Relaxed structures: Cmc21 Sr2Nb2O7(010) on P63/m Si3N4(10-10)

2 cells of Sr2Nb2O7(010) on 2 of Si3N4(10-10), with [001] along [0001]; the film is strained by +1.6% and −4.1% in the plane and +1.5% along its normal. The learned potential PET-MAD placed the film on the substrate, for up to three pairs of terminations. DFT then relaxed up to 6 Å on each side of the interface, with the rest of the substrate held and the rest of the film rigid, and the same atoms of each slab alone.

The interface (48 N, 16 Nb, 56 O, 36 Si and 16 Sr atoms), relaxed in r2SCAN+rVV10:
172
Lattice="5.8054 0 0 0 7.5971 0 0 0 60.48" pbc="T T F"
N 2.179 3.792 7.821
N 5.082 3.792 7.821
N 2.175 6.566 7.939
N 5.078 6.566 7.939
Si 0.724 7.366 8
Si 3.627 7.366 8
N 0.725 1.39 8.123
N 3.628 1.39 8.123
Si 2.177 2.332 8.527
Si 5.08 2.332 8.527
Si 2.178 5.009 8.895
Si 5.08 5.009 8.895
N 0.726 5.274 9.85
N 3.629 5.274 9.85
N 2.177 2.349 10.284
N 5.08 2.349 10.284
Si 0.726 2.409 11.226
Si 3.629 2.409 11.226
Si 0.724 5.399 11.586
Si 3.627 5.399 11.586
N 2.175 6.233 12.029
N 5.078 6.233 12.029
N 0.725 1.015 12.245
N 3.628 1.015 12.245
N 0.725 3.803 12.251
N 3.628 3.803 12.251
Si 2.177 0.215 12.737
Si 5.08 0.215 12.737
Si 0.726 3.583 13.973
Si 3.628 3.583 13.973
N 2.177 0 14.452
N 5.08 0 14.452
N 2.177 2.776 14.473
N 5.08 2.776 14.473
N 0.726 5.169 14.673
N 3.628 5.169 14.673
Si 2.177 6.005 15.123
Si 5.08 6.005 15.123
Si 2.177 1.377 15.495
Si 5.08 1.377 15.495
N 0.726 1.406 16.444
N 3.628 1.406 16.444
N 2.177 6.191 16.846
N 5.08 6.191 16.846
Si 0.726 6.22 17.794
Si 3.628 6.22 17.794
Si 0.726 1.592 18.167
Si 3.628 1.592 18.167
N 2.177 2.428 18.616
N 5.08 2.428 18.616
N 0.726 0 18.838
N 3.628 0 18.838
N 0.726 4.821 18.817
N 3.628 4.821 18.817
Si 2.177 4.014 19.317
Si 5.08 4.014 19.317
Si 0.726 7.382 20.552
Si 3.628 7.382 20.552
N 2.18 3.816 21.038
N 5.079 3.82 21.042
N 2.179 6.582 21.058
N 5.078 6.583 21.064
N 0.727 1.391 21.179
N 3.63 1.391 21.176
Si 2.18 2.201 21.656
Si 5.08 2.202 21.658
Si 2.183 5.191 22.103
Si 5.075 5.195 22.113
N 3.622 5.238 23.078
N 0.734 5.251 23.054
N 2.183 2.265 23.372
N 5.081 2.265 23.374
Si 0.732 2.349 24.298
Si 3.631 2.354 24.34
Si 0.737 5.229 24.807
Si 3.628 5.192 24.858
N 3.627 0.86 25.267
N 5.093 6.061 25.315
N 0.715 0.913 25.383
N 0.745 3.649 25.354
N 3.645 3.619 25.43
N 2.169 6.074 25.413
Si 2.196 0.138 25.836
Si 5.051 0.083 25.778
O 4.991 0.186 27.485
O 2.236 0.364 27.548
Sr 0.372 2.57 27.466
O 4.9 4.579 27.851
O 2.023 4.101 28.194
Sr 0.757 6.12 28.602
Nb 3.646 0.429 28.974
Nb 3.604 4.209 29.032
O 4.093 2.292 29.284
O 3.412 6.185 29.416
O 5.294 0.191 30.39
O 2.326 0.628 30.539
O 5.449 4.514 30.454
O 2.591 4.165 30.933
Nb 0.774 0.445 31.75
Nb 0.835 4.266 31.815
Sr 3.723 6.147 31.999
O 0.949 2.346 32.104
Sr 3.679 2.309 32.055
O 1.167 6.184 32.118
O 5.176 0.459 33.135
O 5.176 4.257 33.135
O 2.27 0.465 33.627
O 2.27 4.264 33.627
Sr 0.736 2.366 34.717
O 3.901 2.367 34.666
Sr 0.736 6.164 34.717
O 3.901 6.166 34.666
Nb 3.643 0.478 35.012
Nb 3.643 4.276 35.012
O 5.425 0.457 35.903
O 5.425 4.256 35.903
O 2.516 0.451 36.436
O 2.516 4.249 36.436
O 0.844 2.361 37.405
O 0.844 6.16 37.405
Nb 0.535 0.467 37.764
Nb 0.535 4.265 37.764
O 4.821 0.464 38.76
O 4.821 4.263 38.76
Sr 3.221 2.372 38.977
Sr 3.221 6.17 38.977
O 1.719 0.466 39.218
O 1.719 4.264 39.218
O 4.625 2.364 41.071
O 4.625 6.162 41.071
Sr 0.322 0.469 41.312
Sr 0.322 4.267 41.312
O 1.922 2.358 41.526
O 1.922 6.157 41.526
Nb 3.44 2.359 42.523
Nb 3.44 6.158 42.523
O 3.742 0.46 42.882
O 3.742 4.258 42.882
O 5.414 2.354 43.856
O 5.414 6.153 43.856
O 2.521 2.356 44.386
O 2.521 6.154 44.386
Nb 0.741 2.38 45.276
Nb 0.741 6.178 45.276
O 0.996 0.469 45.619
Sr 3.641 0.464 45.568
O 0.996 4.268 45.619
Sr 3.641 4.263 45.568
O 5.176 2.358 46.664
O 5.176 6.156 46.664
O 2.27 2.364 47.156
O 2.27 6.163 47.156
O 3.911 0.464 48.176
O 3.911 4.262 48.176
Sr 0.748 0.467 48.264
Sr 0.748 4.266 48.264
Nb 3.673 2.364 48.523
Nb 3.673 6.162 48.523
O 5.426 2.365 49.42
O 5.426 6.164 49.42
O 2.567 2.363 49.977
O 2.567 6.161 49.977
O 0.739 0.468 50.935
O 0.739 4.266 50.935
Nb 0.427 2.366 51.382
Nb 0.427 6.165 51.382
Sr 3.117 0.47 51.981
Sr 3.117 4.268 51.981
O 4.666 2.366 52.278
O 4.666 6.164 52.278
O 1.72 2.365 52.674
O 1.72 6.163 52.674

The strained slab of Cmc21 Sr2Nb2O7(010) alone (16 Nb, 56 O and 16 Sr atoms), relaxed in r2SCAN+rVV10:
88
Lattice="5.8054 0 0 0 7.5971 0 0 0 38.4" pbc="T T F"
O 4.678 0.469 6.671
O 4.678 4.268 6.671
O 1.824 0.469 7.072
O 1.824 4.268 7.072
Sr 0.273 2.369 7.356
Sr 0.273 6.167 7.356
Nb 3.391 0.469 7.967
Nb 3.391 4.268 7.967
O 3.689 2.368 8.421
O 3.689 6.167 8.421
O 5.49 0.469 9.378
O 5.49 4.268 9.378
O 2.549 0.469 9.924
O 2.549 4.267 9.924
Nb 0.808 0.469 10.825
Nb 0.808 4.268 10.825
Sr 3.685 2.369 11.081
Sr 3.685 6.168 11.081
O 1.048 2.368 11.17
O 1.048 6.166 11.17
O 5.213 0.464 12.191
O 5.213 4.263 12.191
O 2.307 0.471 12.682
O 2.307 4.269 12.682
O 3.938 2.373 13.722
O 3.938 6.171 13.722
Sr 0.773 2.372 13.773
Sr 0.773 6.17 13.773
Nb 3.679 0.483 14.068
Nb 3.679 4.282 14.068
O 5.461 0.463 14.958
O 5.461 4.262 14.958
O 2.553 0.457 15.492
O 2.553 4.255 15.492
O 0.88 2.367 16.461
O 0.88 6.166 16.461
Nb 0.571 0.472 16.82
Nb 0.571 4.271 16.82
O 4.858 0.47 17.815
O 4.858 4.269 17.815
Sr 3.257 2.377 18.033
Sr 3.257 6.176 18.033
O 1.756 0.471 18.274
O 1.756 4.27 18.274
O 4.662 2.37 20.126
O 4.662 6.168 20.126
Sr 0.358 0.474 20.367
Sr 0.358 4.273 20.367
O 1.958 2.364 20.581
O 1.958 6.163 20.581
Nb 3.477 2.365 21.579
Nb 3.477 6.164 21.579
O 3.778 0.465 21.937
O 3.778 4.264 21.937
O 5.45 2.36 22.912
O 5.45 6.159 22.912
O 2.558 2.362 23.441
O 2.558 6.16 23.441
Nb 0.777 2.385 24.332
Nb 0.777 6.184 24.332
Sr 3.678 0.47 24.624
Sr 3.678 4.269 24.624
O 1.033 0.475 24.675
O 1.033 4.273 24.675
O 5.213 2.364 25.72
O 5.213 6.162 25.72
O 2.307 2.37 26.211
O 2.307 6.169 26.211
O 3.948 0.47 27.232
O 3.948 4.268 27.232
Sr 0.785 0.473 27.32
Sr 0.785 4.272 27.32
Nb 3.71 2.369 27.578
Nb 3.71 6.168 27.578
O 5.463 2.371 28.476
O 5.463 6.17 28.476
O 2.603 2.369 29.033
O 2.603 6.167 29.033
O 0.775 0.473 29.99
O 0.775 4.272 29.99
Nb 0.464 2.372 30.438
Nb 0.464 6.171 30.438
Sr 3.154 0.475 31.036
Sr 3.154 4.274 31.036
O 4.703 2.372 31.334
O 4.703 6.17 31.334
O 1.756 2.371 31.73
O 1.756 6.169 31.73
